Relaxed point defects in Li3Ga2N3 (P63mc)

Each is one defect in a periodic cell, named by the atoms that it adds and removes. Nearby atoms may have rearranged, and its site needn't be the most stable one. Unless it was free, the lattice is the bulk crystal's, which may come from another functional.

N in place of one Ga atom (Ga27Li42N43, charge -2, atomic moments summing to 1.5 μB), loosely relaxed in r2SCAN:
112
Lattice="6.5741 5.6933 0 8.2176 -2.8467 0 3.287 0 -16.482" pbc="T T T"
Ga 11.503 -0.9 -15.896
Ga 6.578 1.942 -15.855
Ga 16.429 1.959 -15.856
Ga 8.19 -0.89 -15.836
Ga 9.869 1.94 -15.837
Ga 13.165 1.951 -15.829
Ga 11.499 4.778 -15.846
Li 9.868 0.037 -14.331
Li 13.141 0.041 -14.336
Li 3.284 0.091 -14.307
Li 8.218 2.901 -14.294
Li 6.506 0.09 -14.238
Li 11.506 2.831 -14.221
Li 14.848 2.94 -14.226
N 11.503 -0.883 -14.033
N 16.437 1.961 -13.958
N 11.498 4.786 -13.951
N 8.191 -0.871 -13.928
N 9.856 1.932 -13.914
N 13.173 1.938 -13.914
N 6.573 1.966 -13.946
Li 9.855 3.891 -13.374
Li 8.222 0.991 -13.305
Li 14.805 0.985 -13.294
Li 13.13 3.834 -13.306
Li 10.011 -1.688 -13.07
Li 11.523 0.817 -13.117
Li 4.768 1.144 -13.08
Li 8.147 -0.907 -11.955
Li 5.022 -0.738 -11.991
Li 6.618 1.902 -12.003
Li 13.185 1.917 -11.958
Li 16.328 2.128 -11.994
Li 9.865 1.856 -11.945
N 9.851 4.301 -11.462
N 9.647 -1.801 -10.995
N 5.145 1.015 -10.999
N 8.213 0.951 -10.925
N 11.556 0.954 -10.904
N 14.822 0.99 -10.924
N 13.083 3.793 -10.908
N 9.856 3.387 -10.571
Ga 13.132 -0.082 -10.262
Li 3.281 0.333 -10.268
Ga 9.892 -0.053 -10.245
Ga 6.555 0.022 -10.164
Ga 14.806 2.907 -10.164
Ga 8.021 2.726 -10.094
Ga 11.681 2.714 -10.064
N 9.869 0.002 -8.27
N 13.141 -0.01 -8.277
N 3.287 0.007 -8.223
N 6.584 -0.006 -8.226
N 8.176 2.832 -8.197
N 11.53 2.835 -8.175
N 14.788 2.85 -8.227
Ga 9.852 3.848 -7.654
Ga 9.904 -1.917 -7.638
Ga 4.89 0.927 -7.637
Ga 8.231 0.923 -7.603
Ga 11.505 0.916 -7.61
Ga 6.531 3.797 -7.61
Ga 13.165 3.805 -7.586
Li 3.286 0.004 -6.086
Li 6.564 0.017 -6.067
Li 9.861 -0.013 -6.064
Li 4.928 2.834 -6.063
Li 11.492 2.847 -6.091
Li 8.216 2.852 -6.097
Li 14.802 2.859 -6.07
N 9.854 -1.891 -5.672
N 8.221 0.948 -5.671
N 11.504 0.942 -5.675
N 4.935 0.956 -5.672
N 6.563 3.803 -5.676
N 9.854 3.791 -5.688
N 13.147 3.805 -5.66
Li 4.919 -0.944 -5.071
Li 8.213 -0.942 -5.054
Li 3.286 1.891 -5.064
Li 6.579 1.907 -5.063
Li 9.859 1.903 -5.075
Li 13.142 1.907 -5.065
Li 8.22 4.748 -5.077
Li 4.929 0.967 -3.751
Li 11.506 0.963 -3.751
Li 6.575 3.812 -3.751
Li 9.853 3.809 -3.758
Li 6.561 -1.874 -3.744
Li 9.86 -1.883 -3.75
Li 8.221 0.969 -3.746
N 4.924 -0.922 -2.696
N 8.216 -0.918 -2.688
N 3.29 1.924 -2.693
N 6.577 1.928 -2.692
N 9.861 1.928 -2.695
N 13.141 1.923 -2.694
N 8.218 4.766 -2.696
Ga 3.282 0.024 -1.952
Ga 6.561 0.029 -1.951
Ga 9.866 0.03 -1.954
Ga 14.789 2.866 -1.961
Ga 4.932 2.871 -1.944
Ga 8.218 2.869 -1.943
Ga 11.498 2.876 -1.949
N 8.216 -2.818 -0.052
N 3.272 0.043 -0.035
N 6.549 0.05 -0.04
N 9.878 0.054 -0.043
N 4.939 2.89 -0.025
N 8.223 2.874 -0.021
N 11.494 2.902 -0.03

N in place of one Ga atom (Ga27Li42N43, charge -4), loosely relaxed in r2SCAN:
112
Lattice="6.5741 5.6933 0 8.2176 -2.8467 0 3.287 0 -16.482" pbc="T T T"
Ga 11.517 -0.944 -15.877
Ga 8.187 -0.913 -15.83
Ga 6.596 1.934 -15.84
Ga 9.876 1.914 -15.833
Ga 13.166 1.941 -15.815
Ga 16.442 1.946 -15.824
Ga 11.5 4.762 -15.831
Li 9.875 -0.007 -14.33
Li 13.161 0.026 -14.324
Li 8.259 2.904 -14.257
Li 3.303 0.031 -14.202
Li 6.496 0.079 -14.226
Li 11.487 2.823 -14.204
Li 14.848 2.921 -14.186
N 11.515 -0.915 -14.019
N 8.188 -0.889 -13.926
N 9.866 1.878 -13.924
N 13.169 1.92 -13.898
N 16.442 1.944 -13.928
N 6.594 1.96 -13.933
N 11.512 4.754 -13.946
Li 8.218 0.966 -13.328
Li 13.118 3.818 -13.275
Li 14.827 0.99 -13.232
Li 11.537 0.792 -13.121
Li 9.879 3.858 -13.147
Li 10.018 -1.725 -13.034
Li 4.765 1.165 -13.019
Li 9.849 1.725 -11.976
Li 6.66 1.904 -11.98
Li 8.135 -0.897 -11.942
Li 5.054 -0.688 -11.948
Li 13.159 1.914 -11.926
Li 8.195 4.988 -11.865
N 9.954 4.602 -11.341
N 9.607 -1.765 -10.97
N 5.197 1.086 -10.981
N 8.198 0.908 -10.899
N 11.559 0.908 -10.893
N 14.81 1.02 -10.91
N 9.815 3.291 -10.891
N 13.067 3.787 -10.896
Ga 13.161 -0.046 -10.261
Li 3.298 0.431 -10.273
Ga 9.88 -0.05 -10.246
Ga 6.547 0.026 -10.174
Ga 8.13 2.778 -10.182
Ga 11.516 2.76 -10.179
Ga 14.778 2.92 -10.182
N 9.858 0.021 -8.254
N 13.142 0.01 -8.258
N 3.275 0.03 -8.216
N 6.577 -0.005 -8.22
N 8.18 2.846 -8.224
N 11.507 2.848 -8.224
N 14.769 2.861 -8.223
Ga 9.889 -1.906 -7.663
Ga 4.885 0.936 -7.663
Ga 9.846 3.859 -7.693
Ga 8.215 0.948 -7.633
Ga 11.502 0.944 -7.642
Ga 6.545 3.803 -7.639
Ga 13.133 3.8 -7.618
Li 3.277 0.012 -6.103
Li 6.557 0.018 -6.093
Li 9.855 -0.002 -6.091
Li 4.921 2.845 -6.089
Li 8.211 2.861 -6.112
Li 11.477 2.858 -6.107
Li 14.789 2.866 -6.092
N 9.845 -1.883 -5.681
N 4.928 0.964 -5.681
N 8.212 0.956 -5.684
N 11.496 0.955 -5.69
N 6.558 3.811 -5.686
N 9.845 3.801 -5.701
N 13.134 3.808 -5.674
Li 4.911 -0.936 -5.075
Li 8.205 -0.936 -5.065
Li 3.279 1.901 -5.068
Li 6.572 1.912 -5.071
Li 9.85 1.908 -5.079
Li 13.135 1.912 -5.074
Li 8.213 4.757 -5.08
Li 4.925 0.967 -3.752
Li 11.499 0.964 -3.755
Li 6.568 3.81 -3.757
Li 9.85 3.81 -3.761
Li 6.555 -1.877 -3.75
Li 9.854 -1.88 -3.75
Li 8.213 0.965 -3.75
N 4.926 -0.93 -2.721
N 8.212 -0.924 -2.707
N 3.287 1.924 -2.716
N 6.577 1.92 -2.714
N 9.861 1.922 -2.718
N 13.143 1.916 -2.718
N 8.215 4.76 -2.719
Ga 3.281 0.021 -1.953
Ga 14.788 2.857 -1.964
Ga 6.562 0.019 -1.949
Ga 9.867 0.026 -1.949
Ga 4.933 2.866 -1.943
Ga 8.22 2.86 -1.945
Ga 11.499 2.865 -1.947
N 8.221 -2.839 -0.057
N 3.28 0.037 -0.034
N 6.56 0.021 -0.034
N 9.883 0.04 -0.032
N 4.95 2.876 -0.021
N 8.227 2.859 -0.023
N 11.501 2.885 -0.024

N in place of one Ga atom (Ga27Li42N43, charge -1, atomic moments summing to 0.8 μB), loosely relaxed in r2SCAN:
112
Lattice="6.5741 5.6933 0 8.2176 -2.8467 0 3.287 0 -16.482" pbc="T T T"
Ga 11.503 -0.9 -15.904
Ga 6.567 1.931 -15.868
Ga 9.869 1.935 -15.85
Ga 16.437 1.946 -15.865
Ga 11.494 4.773 -15.856
Ga 8.194 -0.898 -15.84
Ga 13.17 1.943 -15.84
Li 13.142 0.034 -14.359
Li 9.869 0.036 -14.344
Li 3.285 0.095 -14.322
Li 6.503 0.081 -14.261
Li 8.205 2.887 -14.316
Li 11.516 2.817 -14.245
Li 14.854 2.933 -14.243
N 11.502 -0.884 -14.036
N 6.567 1.954 -13.952
N 8.193 -0.877 -13.926
N 9.855 1.931 -13.912
N 13.179 1.931 -13.919
N 16.442 1.949 -13.948
N 11.494 4.775 -13.943
Li 9.854 3.866 -13.437
Li 8.209 0.985 -13.332
Li 14.797 0.971 -13.315
Li 13.138 3.824 -13.327
Li 10.015 -1.686 -13.079
Li 11.543 0.818 -13.141
Li 4.765 1.145 -13.095
Li 8.157 -0.916 -11.968
Li 5.071 -0.732 -12.015
Li 9.864 1.761 -11.985
Li 6.608 1.891 -12.024
Li 13.191 1.923 -11.981
Li 16.278 2.132 -12.017
N 9.852 4.338 -11.454
N 9.666 -1.812 -10.993
N 5.128 1.011 -10.999
N 8.236 0.961 -10.916
N 11.536 0.98 -10.906
N 14.802 0.988 -10.927
N 13.102 3.807 -10.906
N 9.846 3.464 -10.635
Ga 13.116 -0.077 -10.257
Ga 9.892 -0.057 -10.22
Ga 6.551 0.025 -10.152
Li 3.289 0.438 -10.205
Ga 14.822 2.906 -10.15
Ga 7.941 2.707 -10.071
Ga 11.753 2.706 -10.046
N 9.868 0.007 -8.262
N 13.141 0.002 -8.281
N 3.285 0.006 -8.232
N 6.589 0 -8.225
N 8.194 2.842 -8.202
N 11.517 2.848 -8.182
N 14.778 2.852 -8.222
Ga 9.896 -1.916 -7.623
Ga 4.894 0.933 -7.627
Ga 8.233 0.927 -7.587
Ga 11.503 0.92 -7.596
Ga 6.535 3.804 -7.597
Ga 13.164 3.816 -7.57
Ga 9.853 3.858 -7.621
Li 3.286 0.011 -6.069
Li 6.565 0.021 -6.053
Li 4.928 2.839 -6.05
Li 11.495 2.85 -6.07
Li 8.214 2.854 -6.074
Li 14.8 2.862 -6.054
Li 9.861 -0.008 -6.048
N 6.571 -1.885 -5.657
N 9.855 -1.889 -5.671
N 11.504 0.947 -5.674
N 4.934 0.96 -5.675
N 8.221 0.953 -5.668
N 6.564 3.805 -5.675
N 9.855 3.794 -5.68
Li 4.921 -0.94 -5.055
Li 3.286 1.896 -5.051
Li 6.576 1.909 -5.05
Li 9.86 1.905 -5.057
Li 13.144 1.908 -5.053
Li 8.219 4.751 -5.06
Li 8.213 -0.941 -5.041
Li 6.564 -1.876 -3.735
Li 9.86 -1.884 -3.744
Li 4.926 0.968 -3.746
Li 8.217 0.969 -3.738
Li 11.508 0.965 -3.743
Li 6.573 3.811 -3.744
Li 9.855 3.809 -3.748
N 4.925 -0.926 -2.7
N 8.215 -0.923 -2.691
N 3.292 1.919 -2.699
N 6.574 1.928 -2.699
N 9.86 1.928 -2.701
N 13.141 1.92 -2.699
N 8.218 4.76 -2.701
Ga 6.561 0.029 -1.951
Ga 9.868 0.03 -1.956
Ga 14.79 2.86 -1.958
Ga 3.28 0.018 -1.949
Ga 4.93 2.869 -1.94
Ga 8.216 2.864 -1.936
Ga 11.499 2.87 -1.942
N 8.214 -2.82 -0.048
N 3.27 0.031 -0.031
N 6.546 0.045 -0.038
N 9.876 0.052 -0.047
N 4.934 2.877 -0.018
N 8.225 2.872 -0.012
N 11.506 2.894 -0.021

N in place of one Ga atom (Ga27Li42N43, charge -3, atomic moments summing to 0.7 μB), relaxed in r2SCAN:
112
Lattice="6.5741 5.6933 0 8.2176 -2.8467 0 3.287 0 -16.482" pbc="T T T"
Ga 11.505 -0.891 -15.892
Ga 16.419 1.972 -15.871
Ga 11.511 4.79 -15.865
Ga 8.187 -0.882 -15.834
Ga 9.867 1.949 -15.844
Ga 6.579 1.956 -15.841
Ga 13.157 1.961 -15.821
Li 9.863 0.038 -14.326
Li 3.287 0.097 -14.327
Li 13.136 0.053 -14.3
Li 8.22 2.914 -14.272
Li 6.513 0.108 -14.223
Li 11.499 2.843 -14.194
Li 14.841 2.951 -14.217
N 11.502 -0.879 -14.031
N 16.428 1.982 -13.997
N 11.508 4.804 -13.993
N 8.189 -0.861 -13.93
N 9.854 1.932 -13.942
N 6.577 1.982 -13.935
N 13.168 1.951 -13.908
Li 9.855 3.921 -13.409
Li 8.241 0.998 -13.257
Li 14.807 1.007 -13.271
Li 13.123 3.852 -13.296
Li 10.02 -1.718 -13.061
Li 11.485 0.812 -13.077
Li 4.763 1.124 -13.06
Li 4.962 -0.799 -11.988
Li 6.626 1.92 -11.966
Li 9.861 2.061 -11.953
Li 8.173 4.907 -11.988
Li 8.153 -0.918 -11.942
Li 13.154 1.931 -11.926
N 9.854 4.131 -11.602
N 9.66 -1.817 -10.992
N 5.129 1.002 -10.992
N 8.218 0.957 -10.924
N 11.558 0.966 -10.897
N 6.595 3.825 -10.904
N 13.092 3.789 -10.891
N 9.853 3.442 -10.423
Ga 13.125 -0.086 -10.262
Ga 9.904 -0.042 -10.279
Li 3.283 0.187 -10.29
Ga 6.559 0.023 -10.181
Ga 14.807 2.894 -10.177
Ga 8.085 2.765 -10.073
Ga 11.618 2.761 -10.052
N 9.867 0.003 -8.273
N 4.923 2.831 -8.265
N 3.291 0.002 -8.196
N 6.584 -0.019 -8.226
N 14.795 2.841 -8.223
N 8.159 2.813 -8.149
N 11.551 2.817 -8.134
Ga 9.905 -1.916 -7.652
Ga 9.854 3.831 -7.667
Ga 4.896 0.923 -7.646
Ga 8.226 0.914 -7.606
Ga 11.507 0.91 -7.611
Ga 6.531 3.788 -7.607
Ga 13.171 3.792 -7.588
Li 3.287 -0.005 -6.096
Li 6.566 0.01 -6.069
Li 9.861 -0.017 -6.066
Li 4.928 2.828 -6.063
Li 8.216 2.845 -6.102
Li 11.495 2.841 -6.096
Li 14.806 2.854 -6.073
N 9.857 -1.895 -5.672
N 8.222 0.938 -5.663
N 11.503 0.931 -5.666
N 4.939 0.95 -5.67
N 6.559 3.802 -5.664
N 9.855 3.787 -5.679
N 13.153 3.802 -5.652
Li 4.92 -0.95 -5.08
Li 8.215 -0.947 -5.058
Li 3.287 1.883 -5.073
Li 6.582 1.904 -5.066
Li 9.86 1.9 -5.081
Li 13.14 1.905 -5.066
Li 8.222 4.744 -5.086
Li 9.863 -1.884 -3.759
Li 4.933 0.964 -3.761
Li 8.224 0.964 -3.752
Li 11.5 0.957 -3.758
Li 6.574 3.814 -3.756
Li 9.852 3.809 -3.766
Li 6.561 -1.873 -3.75
N 4.927 -0.918 -2.709
N 8.218 -0.914 -2.696
N 3.289 1.928 -2.705
N 6.575 1.929 -2.702
N 9.859 1.927 -2.706
N 13.138 1.927 -2.702
N 8.219 4.769 -2.704
Ga 3.286 0.031 -1.962
Ga 6.563 0.03 -1.955
Ga 9.867 0.032 -1.953
Ga 4.929 2.874 -1.952
Ga 8.219 2.869 -1.952
Ga 11.492 2.879 -1.958
Ga 14.788 2.872 -1.97
N 8.216 -2.806 -0.069
N 3.283 0.063 -0.053
N 6.55 0.052 -0.049
N 9.877 0.063 -0.045
N 4.934 2.897 -0.04
N 8.223 2.88 -0.039
N 11.481 2.914 -0.046

Li in place of one N atom (Ga28Li43N41, charge +2), loosely relaxed in r2SCAN:
112
Lattice="6.5741 5.6933 0 8.2176 -2.8467 0 3.287 0 -16.482" pbc="T T T"
Ga 8.211 -0.95 -15.894
Ga 11.484 -0.948 -15.869
Ga 6.549 1.917 -15.896
Ga 9.841 1.916 -15.886
Ga 13.11 1.917 -15.895
Ga 16.389 1.905 -15.896
Ga 11.48 4.756 -15.907
Li 6.558 0.005 -14.545
Li 3.25 -0.065 -14.424
Li 9.831 0.025 -14.379
Li 13.151 0.049 -14.408
Li 11.474 2.882 -14.364
Li 14.751 2.858 -14.355
Li 8.186 2.863 -14.339
N 8.176 -0.914 -13.899
N 6.513 1.86 -13.9
N 9.858 1.904 -13.94
N 13.109 1.883 -13.946
N 16.409 1.925 -13.942
N 11.514 4.813 -13.906
Li 9.762 -1.955 -13.257
Li 4.822 0.999 -13.341
Li 8.268 1.007 -13.342
Li 14.764 0.982 -13.34
Li 13.113 3.72 -13.32
Li 9.82 3.794 -13.313
Li 11.481 1.104 -13.192
Li 6.538 0.048 -12.594
Li 13.178 1.91 -11.953
Li 8.191 4.719 -11.958
Li 8.324 -1.002 -11.92
Li 9.794 1.931 -11.947
Li 6.537 2.116 -11.94
Li 11.313 4.662 -11.941
Li 11.461 -0.926 -11.757
N 4.91 0.96 -10.996
N 8.148 0.954 -10.974
N 11.472 0.964 -10.958
N 13.119 3.844 -10.981
N 9.847 -1.882 -10.948
N 14.762 0.985 -10.926
N 9.815 3.794 -10.932
Ga 3.251 -0.005 -10.153
Ga 9.815 0.044 -10.151
Ga 11.481 2.863 -10.165
Ga 14.762 2.867 -10.158
Ga 6.535 0.021 -10.128
Ga 13.128 0.039 -10.148
Ga 8.184 2.866 -10.149
N 3.26 0.021 -8.256
N 9.824 0.025 -8.256
N 13.116 0.016 -8.253
N 11.483 2.864 -8.262
N 14.761 2.872 -8.257
N 6.538 0.021 -8.242
N 8.188 2.863 -8.25
Ga 9.83 -1.879 -7.6
Ga 4.894 0.967 -7.59
Ga 8.184 0.968 -7.59
Ga 11.471 0.967 -7.6
Ga 6.544 3.814 -7.6
Ga 9.835 3.809 -7.601
Ga 13.116 3.809 -7.593
Li 6.542 0.016 -6.05
Li 3.254 0.015 -6.048
Li 9.83 0.017 -6.044
Li 4.9 2.865 -6.048
Li 8.187 2.865 -6.048
Li 11.473 2.863 -6.042
Li 14.762 2.866 -6.047
N 9.831 -1.88 -5.686
N 4.898 0.967 -5.679
N 8.186 0.966 -5.678
N 11.473 0.966 -5.685
N 6.543 3.814 -5.685
N 9.831 3.812 -5.686
N 13.117 3.811 -5.681
Li 4.901 -0.932 -5.061
Li 8.186 -0.933 -5.06
Li 3.258 1.912 -5.063
Li 6.544 1.913 -5.063
Li 9.829 1.912 -5.062
Li 13.117 1.913 -5.065
Li 8.187 4.76 -5.064
Li 6.543 -1.885 -3.745
Li 9.835 -1.883 -3.747
Li 4.908 0.965 -3.744
Li 8.187 0.966 -3.743
Li 11.477 0.961 -3.745
Li 6.54 3.812 -3.746
Li 9.831 3.809 -3.748
N 4.907 -0.936 -2.669
N 8.191 -0.935 -2.67
N 3.26 1.911 -2.669
N 6.545 1.91 -2.662
N 9.833 1.911 -2.667
N 13.12 1.91 -2.665
N 8.191 4.759 -2.67
Ga 3.262 0.009 -1.961
Ga 9.831 0.006 -1.954
Ga 8.188 2.857 -1.956
Ga 11.474 2.857 -1.953
Ga 14.763 2.859 -1.957
Ga 6.551 0.004 -1.949
Ga 4.9 2.854 -1.948
N 3.27 0.008 -0.02
N 6.549 0.007 -0.003
N 9.84 0.009 -0.01
N 14.763 2.841 -0.014
N 4.898 2.851 -0.002
N 8.188 2.868 -0.012
N 11.469 2.856 -0.009

Li in place of one N atom (Ga28Li43N41, charge +4), loosely relaxed in r2SCAN:
112
Lattice="6.5741 5.6933 0 8.2176 -2.8467 0 3.287 0 -16.482" pbc="T T T"
N 6.588 -0.019 -16.475
N 11.502 2.818 -16.462
N 9.865 0.016 -16.433
N 13.138 0.004 -16.434
Ga 9.751 1.984 -15.907
Ga 13.243 1.969 -15.926
Ga 11.527 4.748 -15.857
Ga 8.21 -0.978 -15.846
Ga 6.592 1.858 -15.838
Ga 16.419 1.883 -15.833
Li 11.498 0.891 -15.103
Li 3.285 0.028 -14.399
Li 9.733 -0.05 -14.336
Li 6.597 -0.029 -14.322
Li 13.286 -0.04 -14.349
Li 14.761 2.805 -14.295
Li 11.498 2.932 -14.329
Li 8.226 2.828 -14.22
N 9.937 1.815 -13.953
N 13.058 1.81 -13.964
N 8.22 -1.005 -13.894
N 6.587 1.868 -13.885
N 16.453 1.92 -13.896
N 11.484 4.803 -13.91
Li 8.208 0.907 -13.215
Li 14.794 0.943 -13.214
Li 9.879 3.836 -13.242
Li 13.131 3.795 -13.201
Li 9.616 -2.063 -13.011
Li 5.188 0.806 -13.016
Li 11.502 1.266 -12.915
Li 8.154 -0.902 -11.875
Li 9.741 1.926 -11.879
Li 13.261 1.912 -11.868
Li 6.648 1.954 -11.873
Li 8.256 4.643 -11.872
Li 11.469 4.666 -11.875
Li 11.504 -0.958 -11.678
N 9.866 -1.899 -10.929
N 4.924 0.943 -10.929
N 8.208 0.949 -10.914
N 11.507 0.937 -10.918
N 6.592 3.793 -10.916
N 9.861 3.773 -10.916
N 13.149 3.784 -10.931
Ga 3.287 -0.03 -10.123
Ga 6.563 -0.003 -10.139
Ga 9.839 0.011 -10.122
Ga 13.175 0.007 -10.126
Ga 8.222 2.842 -10.102
Ga 11.511 2.835 -10.138
Ga 14.804 2.851 -10.134
N 3.286 -0.01 -8.228
N 6.569 -0.005 -8.237
N 9.861 -0.004 -8.226
N 4.936 2.844 -8.234
N 8.223 2.836 -8.214
N 11.512 2.841 -8.237
N 14.8 2.843 -8.234
Ga 9.863 -1.906 -7.598
Ga 4.923 0.943 -7.605
Ga 8.211 0.935 -7.597
Ga 11.508 0.945 -7.606
Ga 6.577 3.785 -7.601
Ga 9.869 3.782 -7.591
Ga 13.151 3.785 -7.605
Li 3.281 -0.015 -6.055
Li 6.547 -0.01 -6.068
Li 9.875 0.003 -6.067
Li 4.926 2.838 -6.07
Li 8.219 2.834 -6.063
Li 11.51 2.836 -6.057
Li 14.793 2.814 -6.063
N 9.857 -1.905 -5.667
N 4.92 0.942 -5.684
N 8.213 0.933 -5.666
N 11.509 0.945 -5.685
N 6.576 3.777 -5.682
N 9.863 3.784 -5.669
N 13.155 3.789 -5.674
Li 8.222 -0.957 -5.219
Li 4.929 -0.957 -5.071
Li 3.282 1.898 -5.094
Li 6.569 1.873 -5.109
Li 9.864 1.893 -5.08
Li 13.164 1.892 -5.071
Li 8.218 4.733 -5.067
Li 6.577 -1.895 -3.752
Li 4.884 0.955 -3.781
Li 11.532 0.964 -3.787
Li 6.583 3.707 -3.789
Li 9.851 3.788 -3.754
Li 9.882 -1.907 -3.743
Li 8.212 0.956 -3.742
N 4.92 -0.947 -2.657
N 3.289 1.883 -2.656
N 13.138 1.872 -2.691
N 8.233 4.706 -2.662
N 6.561 1.904 -2.635
N 9.877 1.896 -2.636
N 8.211 -0.967 -2.318
Ga 6.45 0.063 -1.957
Ga 9.978 0.051 -1.958
Ga 14.79 2.662 -1.995
Ga 4.907 2.841 -1.962
Ga 11.525 2.851 -1.969
Ga 3.277 -0.02 -1.935
Ga 8.224 2.825 -1.934
Ga 8.214 -1.03 -0.228
N 4.879 2.861 -0.01
N 11.544 2.855 -0.019
N 6.569 5.612 -0.015

Li in place of one N atom (Ga28Li43N41, charge -2), loosely relaxed in r2SCAN:
112
Lattice="6.5741 5.6933 0 8.2176 -2.8467 0 3.287 0 -16.482" pbc="T T T"
N 8.218 2.901 -16.48
Ga 8.137 -0.958 -15.896
Ga 13.176 1.807 -15.88
Ga 6.634 1.933 -15.861
Ga 9.828 1.896 -15.868
Ga 11.156 -1.122 -15.808
Ga 16.67 2.04 -15.782
Ga 11.194 4.517 -15.808
Li 13.06 -0.082 -14.387
Li 6.465 -0.041 -14.399
Li 14.8 2.811 -14.364
Li 9.797 0.018 -14.265
Li 11.512 2.765 -14.272
Li 8.207 2.886 -14.318
Li 3.301 0.008 -14.14
N 8.162 -0.957 -13.949
N 13.148 1.843 -13.934
N 6.545 1.881 -13.936
N 9.83 1.892 -13.912
N 11.438 -0.932 -13.832
N 16.413 1.889 -13.824
N 11.495 4.674 -13.846
Li 8.15 0.941 -13.377
Li 13.148 3.763 -13.353
Li 9.802 -1.9 -13.278
Li 11.492 0.923 -13.291
Li 14.754 0.923 -13.34
Li 9.845 3.763 -13.261
Li 4.929 0.946 -13.244
Li 8.163 -0.938 -12.001
Li 6.587 1.907 -11.988
Li 9.822 1.859 -11.985
Li 13.155 1.881 -11.996
Li 11.467 -0.954 -11.938
Li 8.193 4.738 -11.943
Li 11.512 4.703 -11.948
N 9.843 -1.903 -10.892
N 4.921 0.942 -10.905
N 8.201 0.943 -10.901
N 11.49 0.94 -10.893
N 6.558 3.788 -10.895
N 9.853 3.784 -10.889
N 13.141 3.787 -10.896
Ga 3.279 -0.003 -10.163
Ga 6.562 0 -10.162
Ga 9.843 -0.008 -10.159
Ga 13.142 -0.002 -10.162
Ga 8.207 2.85 -10.163
Ga 11.501 2.833 -10.164
Ga 14.778 2.851 -10.161
N 3.288 0.005 -8.241
N 6.568 0.003 -8.24
N 9.852 -0.002 -8.239
N 13.143 -0.001 -8.238
N 11.515 2.841 -8.243
N 14.788 2.848 -8.239
N 8.212 2.862 -8.247
Ga 9.854 -1.909 -7.573
Ga 4.926 0.95 -7.576
Ga 11.497 0.942 -7.584
Ga 8.21 0.962 -7.597
Ga 6.562 3.803 -7.575
Ga 9.872 3.792 -7.598
Ga 13.156 3.796 -7.575
Li 3.29 -0.005 -6.018
Li 6.58 0.01 -6.021
Li 9.854 -0.009 -6.037
Li 4.913 2.848 -6.009
Li 11.525 2.843 -6.039
Li 8.218 2.868 -6.046
Li 14.796 2.851 -5.983
N 9.857 -1.903 -5.662
N 11.496 0.942 -5.674
N 4.928 0.951 -5.662
N 8.214 0.98 -5.702
N 6.569 3.803 -5.666
N 9.887 3.785 -5.702
N 13.157 3.802 -5.664
Li 9.866 1.889 -5.059
Li 4.952 -0.953 -4.995
Li 8.226 -0.886 -4.982
Li 3.253 1.87 -4.96
Li 6.562 1.926 -5.013
Li 13.134 1.893 -4.968
Li 8.269 4.719 -4.979
Li 6.655 -1.872 -3.673
Li 11.477 0.937 -3.709
Li 4.951 0.961 -3.694
Li 8.197 1.067 -3.749
Li 9.944 3.716 -3.748
Li 6.611 3.844 -3.674
Li 9.728 -1.973 -3.628
N 8.2 -0.709 -2.891
N 8.406 4.613 -2.888
N 13.075 1.845 -2.756
N 4.981 -0.96 -2.701
N 3.27 1.873 -2.697
N 6.55 1.947 -2.696
N 9.9 1.903 -2.7
Ga 3.305 -0.086 -2.009
Ga 6.618 0.028 -1.958
Ga 9.8 0.034 -2.003
Ga 8.247 2.877 -1.952
Ga 4.903 2.841 -1.934
Ga 11.529 2.829 -1.928
Ga 14.655 2.747 -1.718
Li 1.493 0.855 -0.455
N 9.849 -0.079 -0.039
N 3.193 -0.006 -0.04
N 6.429 0.075 -0.024
N 8.257 2.673 -0.019
N 11.537 2.813 0.001
